Relaxed structures: P-3m1 HfS2(0001) on 6H SiC(0001)B

3 cells of HfS2(0001) on 4 of SiC(0001)B, with [01-10] along [11-20]; the film is strained by −2.2% and −2.2% in the plane and +1.9% along its normal. The learned potential PET-MAD placed the film on the substrate, for up to three pairs of terminations. DFT then relaxed up to 6 Å on each side of the interface, with the rest of the substrate held and the rest of the film rigid, and the same atoms of each slab alone.

The strained slab of P-3m1 HfS2(0001) alone (12 Hf and 24 S atoms), relaxed in r2SCAN+rVV10:
36
Lattice="6.1485 0 0 -3.0743 5.3248 0 0 0 34.56" pbc="T T F"
S 1.524 0.892 6.86
S 4.603 2.668 6.859
S 1.527 4.445 6.859
Hf 5.628 0.889 8.34
Hf 2.554 2.665 8.326
Hf -0.52 4.439 8.333
S 3.577 0.896 9.803
S 0.507 2.67 9.803
S 3.579 4.443 9.805
S 1.526 0.886 12.804
S 4.6 2.661 12.804
S 1.526 4.436 12.804
Hf 5.628 0.887 14.278
Hf 2.554 2.662 14.278
Hf -0.521 4.436 14.278
S 3.576 0.887 15.752
S 0.502 2.662 15.752
S 3.576 4.437 15.752
S 1.526 0.886 18.798
S 4.6 2.661 18.798
S 1.526 4.436 18.798
Hf 5.628 0.887 20.272
Hf 2.554 2.662 20.272
Hf -0.521 4.436 20.272
S 3.576 0.887 21.747
S 0.502 2.662 21.747
S 3.576 4.437 21.747
S 1.523 0.884 24.756
S 4.598 2.659 24.756
S 1.523 4.434 24.756
Hf 5.624 0.878 26.227
Hf 2.55 2.653 26.227
Hf -0.524 4.428 26.227
S 3.575 0.885 27.701
S 0.501 2.66 27.701
S 3.575 4.435 27.701

The interface (36 C, 12 Hf, 24 S and 36 Si atoms), relaxed in r2SCAN+rVV10:
108
Lattice="6.1485 0 0 -3.0743 5.3248 0 0 0 57.6" pbc="T T F"
Si 1.538 0.93 6.612
Si 0.037 3.525 6.612
Si 3.036 3.524 6.612
C 0.026 1.786 6.898
C 3.053 1.784 6.894
C -1.538 4.434 6.859
C 1.537 4.404 6.896
Si -0.006 1.771 8.78
Si 3.081 1.769 8.778
Si 1.538 4.443 8.778
Si -1.538 4.436 8.87
C 3.078 0 9.412
C 6.144 0.002 9.413
C 1.538 2.662 9.431
C 4.61 2.658 9.412
Si 0 0 11.317
Si 3.074 0 11.317
Si -1.537 2.662 11.317
Si 1.537 2.662 11.317
C 0 1.775 11.948
C 3.074 1.775 11.948
C -1.537 4.437 11.948
C 1.537 4.437 11.948
Si 0 1.775 13.833
Si 3.074 1.775 13.833
Si -1.537 4.437 13.833
Si 1.537 4.437 13.833
C 1.537 0.887 14.459
C 4.611 0.887 14.459
C 0 3.55 14.459
C 3.074 3.55 14.459
Si 1.537 0.887 16.345
Si 4.611 0.887 16.345
Si 0 3.55 16.345
Si 3.074 3.55 16.345
C 0 0 16.969
C 3.074 0 16.969
C -1.537 2.662 16.969
C 1.537 2.662 16.969
Si 0 0 18.86
Si 3.074 0 18.86
Si -1.537 2.662 18.86
Si 1.537 2.662 18.86
C 1.537 0.887 19.491
C 4.611 0.887 19.491
C 0 3.55 19.491
C 3.074 3.55 19.491
Si 1.537 0.887 21.376
Si 4.611 0.887 21.376
Si 0 3.55 21.376
Si 3.074 3.55 21.376
C 0 1.775 22.002
C 3.074 1.775 22.002
C -1.537 4.437 22.002
C 1.537 4.437 22.002
Si 0.013 1.783 23.909
Si 3.06 1.783 23.908
Si -1.537 4.438 23.869
Si 1.537 4.422 23.908
C -0.001 0.002 24.464
C 3.075 0 24.464
C 4.61 2.662 24.464
C 1.537 2.663 24.646
Si -1.537 2.728 26.335
Si -3.019 5.293 26.335
Si -0.057 5.293 26.335
Si 1.536 2.663 26.701
C -1.537 4.438 26.893
C -0.102 1.717 27.077
C 3.175 1.717 27.077
C 1.537 4.556 27.077
Si 4.611 0.889 28.006
S 4.603 0.895 30.217
S 1.53 2.67 30.194
S -1.545 4.445 30.154
Hf 2.465 0.881 31.696
Hf -0.488 2.755 31.696
Hf 2.612 4.376 31.696
S 0.458 0.907 33.148
S 3.592 2.624 33.148
S 0.537 4.479 33.148
S 4.601 0.897 36.128
S 1.526 2.672 36.128
S -1.548 4.447 36.128
Hf 2.554 0.897 37.602
Hf -0.52 2.672 37.602
Hf 2.554 4.447 37.602
S 0.503 0.898 39.076
S 3.577 2.673 39.076
S 0.503 4.448 39.076
S 4.601 0.897 42.122
S 1.526 2.672 42.122
S -1.548 4.447 42.122
Hf 2.554 0.897 43.596
Hf -0.52 2.672 43.596
Hf 2.554 4.447 43.596
S 0.503 0.898 45.071
S 3.577 2.673 45.071
S 0.503 4.448 45.071
S 4.598 0.895 48.079
S 1.524 2.67 48.079
S -1.55 4.445 48.079
Hf 2.551 0.889 49.55
Hf -0.524 2.664 49.55
Hf 2.551 4.439 49.55
S 0.502 0.896 51.025
S 3.576 2.671 51.025
S 0.502 4.446 51.025

The interface (36 C, 12 Hf, 24 S and 36 Si atoms), relaxed in r2SCAN+rVV10:
108
Lattice="6.1485 0 0 -3.0743 5.3248 0 0 0 57.6" pbc="T T F"
C -1.537 4.437 6.761
Si 4.612 0.888 7.4
Si 1.535 0.819 7.649
Si -0.059 3.586 7.652
Si 3.133 3.585 7.65
C -0.014 1.767 8.109
C 3.088 1.767 8.105
C 1.537 4.454 8.109
C -1.537 4.438 8.466
Si -0.007 1.772 10.081
Si 3.079 1.77 10.079
Si 1.537 4.445 10.079
Si -1.538 4.436 10.248
C 3.091 0.009 10.732
C 6.13 0.011 10.732
C 4.609 2.641 10.733
C 1.536 2.662 10.683
Si 0 0 12.626
Si 3.074 0 12.626
Si -1.537 2.662 12.626
Si 1.537 2.662 12.626
C 0 1.775 13.257
C 3.074 1.775 13.257
C -1.537 4.437 13.257
C 1.537 4.437 13.257
Si 0 1.775 15.142
Si 3.074 1.775 15.142
Si -1.537 4.437 15.142
Si 1.537 4.437 15.142
C 1.537 0.887 15.768
C 4.611 0.887 15.768
C 0 3.55 15.768
C 3.074 3.55 15.768
Si 1.537 0.887 17.654
Si 4.611 0.887 17.654
Si 0 3.55 17.654
Si 3.074 3.55 17.654
C 0 0 18.278
C 3.074 0 18.278
C -1.537 2.662 18.278
C 1.537 2.662 18.278
Si 0 0 20.169
Si 3.074 0 20.169
Si -1.537 2.662 20.169
Si 1.537 2.662 20.169
C 1.537 0.887 20.8
C 4.611 0.887 20.8
C 0 3.55 20.8
C 3.074 3.55 20.8
Si 1.537 0.887 22.685
Si 4.611 0.887 22.685
Si 0 3.55 22.685
Si 3.074 3.55 22.685
C -0.002 1.777 23.316
C 3.074 1.781 23.311
C -1.537 4.436 23.302
C 1.54 4.431 23.306
Si -0.002 1.78 25.212
Si 3.07 1.785 25.204
Si -1.53 4.442 25.185
Si 1.54 4.421 25.192
C 3.085 0.003 25.774
C -1.54 2.681 25.836
C -3.067 5.321 25.803
C 1.526 2.65 25.864
Si 3.163 0.037 27.643
Si 4.576 2.66 27.736
Si 3.011 5.266 27.68
Si 1.583 2.62 27.806
C -0.054 1.733 28.34
C -1.465 4.468 28.322
C 3.123 1.736 28.391
S -0.597 1.582 30.119
S -1.175 4.84 30.104
S 1.908 3.577 30.185
Hf 3.16 1.592 30.886
Hf 0.079 3.298 31.845
Hf 3.08 5.075 31.827
S 1.27 1.516 32.982
S 4.053 3.17 32.972
S 0.94 5.305 32.952
S 5.177 1.537 36.018
S 2.103 3.312 36.018
S -0.971 5.087 36.018
Hf 3.131 1.537 37.492
Hf 0.057 3.312 37.492
Hf 3.131 5.087 37.492
S 1.079 1.538 38.967
S 4.154 3.313 38.967
S 1.079 5.088 38.967
S 5.177 1.537 42.012
S 2.103 3.312 42.012
S -0.971 5.087 42.012
Hf 3.131 1.537 43.486
Hf 0.057 3.312 43.486
Hf 3.131 5.087 43.486
S 1.079 1.538 44.961
S 4.154 3.313 44.961
S 1.079 5.088 44.961
S 5.175 1.535 47.97
S 2.101 3.31 47.97
S -0.974 5.085 47.97
Hf 3.127 1.529 49.441
Hf 0.053 3.304 49.441
Hf 3.127 5.079 49.441
S 1.078 1.536 50.915
S 4.153 3.311 50.915
S 1.078 5.085 50.915
